Relaxed structures: Ba2AuInO4

One point defect at a time was put into Ba2AuInO4: Ba vacancy; Au vacancy; In-on-Au antisite. The perfect cell has 32 atoms. Its lattice was held, and the atoms relaxed.

A neutral Ba vacancy in Ba2AuInO4 (P4/mmm), 32-atom cell, spin-polarized, relaxed in r2SCAN:
{"group": "I4mm", "cell": {"a": 8.317, "c": 17.073}, "sites": [["Au", "8c", 0.2427, 0.2427, 0.5001], ["Ba", "2a", 0, 0, 0.3531], ["Ba", "2a", 0, 0, 0.6374], ["Ba", "2a", 0, 0, 0.8613], ["Ba", "4b", 0, 0.5, 0.1379], ["Ba", "4b", 0, 0.5, 0.363], ["In", "8c", 0.2477, 0.2477, 0.2447], ["O", "8c", 0.2285, 0.2285, 0.6147], ["O", "8c", 0.2473, 0.2473, 0.8853], ["O", "8d", 0, 0.2486, 0.7519], ["O", "8d", 0, 0.2639, 0.2555]]}

A neutral Ba vacancy in Ba2AuInO4 (P4/mmm), 32-atom cell, spin-polarized, relaxed in PBEsol:
{"group": "I4mm", "cell": {"a": 8.272, "c": 16.97}, "sites": [["Au", "8c", 0.2421, 0.2421, 0.4998], ["Ba", "2a", 0, 0, 0.3531], ["Ba", "2a", 0, 0, 0.6375], ["Ba", "2a", 0, 0, 0.8609], ["Ba", "4b", 0, 0.5, 0.1384], ["Ba", "4b", 0, 0.5, 0.3631], ["In", "8c", 0.2476, 0.2476, 0.2443], ["O", "8c", 0.2267, 0.2267, 0.6144], ["O", "8c", 0.2464, 0.2464, 0.885], ["O", "8d", 0, 0.2489, 0.7522], ["O", "8d", 0, 0.2651, 0.2562]]}

A neutral Ba vacancy in Ba2AuInO4 (P4/mmm), 32-atom cell, spin-polarized, relaxed in r2SCAN+rVV10:
{"group": "I4mm", "cell": {"a": 8.278, "c": 17.003}, "sites": [["Au", "8c", 0.2431, 0.2431, 0.4999], ["Ba", "2a", 0, 0, 0.354], ["Ba", "2a", 0, 0, 0.6372], ["Ba", "2a", 0, 0, 0.8617], ["Ba", "4b", 0, 0.5, 0.1375], ["Ba", "4b", 0, 0.5, 0.3635], ["In", "8c", 0.2476, 0.2476, 0.2448], ["O", "8c", 0.2289, 0.2289, 0.6147], ["O", "8c", 0.2472, 0.2472, 0.8848], ["O", "8d", 0, 0.2485, 0.7518], ["O", "8d", 0, 0.2639, 0.2557]]}

A neutral Au vacancy in Ba2AuInO4 (P4/mmm), 32-atom cell, spin-polarized, relaxed in r2SCAN:
{"group": "I4/mmm", "cell": {"a": 8.317, "c": 17.073}, "sites": [["Au", "2b", 0, 0, 0.5], ["Au", "4c", 0, 0.5, 0], ["Ba", "16m", 0.2432, 0.2432, 0.1376], ["In", "4d", 0, 0.5, 0.25], ["In", "4e", 0, 0, 0.2491], ["O", "4e", 0, 0, 0.1241], ["O", "4e", 0, 0, 0.3855], ["O", "8g", 0, 0.5, 0.1164], ["O", "16n", 0, 0.2516, 0.2553]]}

A neutral Au vacancy in Ba2AuInO4 (P4/mmm), 32-atom cell, spin-polarized, relaxed in PBEsol:
{"group": "I4/mmm", "cell": {"a": 8.272, "c": 16.97}, "sites": [["Au", "2b", 0, 0, 0.5], ["Au", "4c", 0, 0.5, 0], ["Ba", "16m", 0.2434, 0.2434, 0.138], ["In", "4d", 0, 0.5, 0.25], ["In", "4e", 0, 0, 0.2487], ["O", "4e", 0, 0, 0.1235], ["O", "4e", 0, 0, 0.3853], ["O", "8g", 0, 0.5, 0.1163], ["O", "16n", 0, 0.2517, 0.2559]]}

A neutral Au vacancy in Ba2AuInO4 (P4/mmm), 32-atom cell, spin-polarized, relaxed in r2SCAN+rVV10:
{"group": "I4/mmm", "cell": {"a": 8.278, "c": 17.003}, "sites": [["Au", "2a", 0, 0, 0], ["Au", "4c", 0, 0.5, 0], ["Ba", "16m", 0.2435, 0.2435, 0.363], ["In", "4d", 0, 0.5, 0.25], ["In", "4e", 0, 0, 0.2514], ["O", "4e", 0, 0, 0.1149], ["O", "4e", 0, 0, 0.3771], ["O", "8g", 0, 0.5, 0.1167], ["O", "16n", 0, 0.2515, 0.2449]]}

A neutral In-on-Au antisite in Ba2AuInO4 (P4/mmm), 32-atom cell, relaxed in r2SCAN:
{"group": "I4/mmm", "cell": {"a": 8.317, "c": 17.073}, "sites": [["Au", "2b", 0, 0, 0.5], ["Au", "4c", 0, 0.5, 0], ["Ba", "16m", 0.2459, 0.2459, 0.3605], ["In", "2a", 0, 0, 0], ["In", "4d", 0, 0.5, 0.25], ["In", "4e", 0, 0, 0.2491], ["O", "4e", 0, 0, 0.1239], ["O", "4e", 0, 0, 0.383], ["O", "8g", 0, 0.5, 0.1171], ["O", "16n", 0, 0.251, 0.2525]]}

A neutral In-on-Au antisite in Ba2AuInO4 (P4/mmm), 32-atom cell, relaxed in PBEsol:
{"group": "I4/mmm", "cell": {"a": 8.272, "c": 16.97}, "sites": [["Au", "2b", 0, 0, 0.5], ["Au", "4c", 0, 0.5, 0], ["Ba", "16m", 0.2457, 0.2457, 0.3603], ["In", "2a", 0, 0, 0], ["In", "4d", 0, 0.5, 0.25], ["In", "4e", 0, 0, 0.2493], ["O", "4e", 0, 0, 0.1239], ["O", "4e", 0, 0, 0.3831], ["O", "8g", 0, 0.5, 0.117], ["O", "16n", 0, 0.2509, 0.2529]]}

A neutral In-on-Au antisite in Ba2AuInO4 (P4/mmm), 32-atom cell, relaxed in r2SCAN+rVV10:
{"group": "I4/mmm", "cell": {"a": 8.278, "c": 17.003}, "sites": [["Au", "2a", 0, 0, 0], ["Au", "4c", 0, 0.5, 0], ["Ba", "16m", 0.2461, 0.2461, 0.1391], ["In", "2b", 0, 0, 0.5], ["In", "4d", 0, 0.5, 0.25], ["In", "4e", 0, 0, 0.2506], ["O", "4e", 0, 0, 0.1171], ["O", "4e", 0, 0, 0.3762], ["O", "8g", 0, 0.5, 0.1173], ["O", "16n", 0, 0.2509, 0.2476]]}
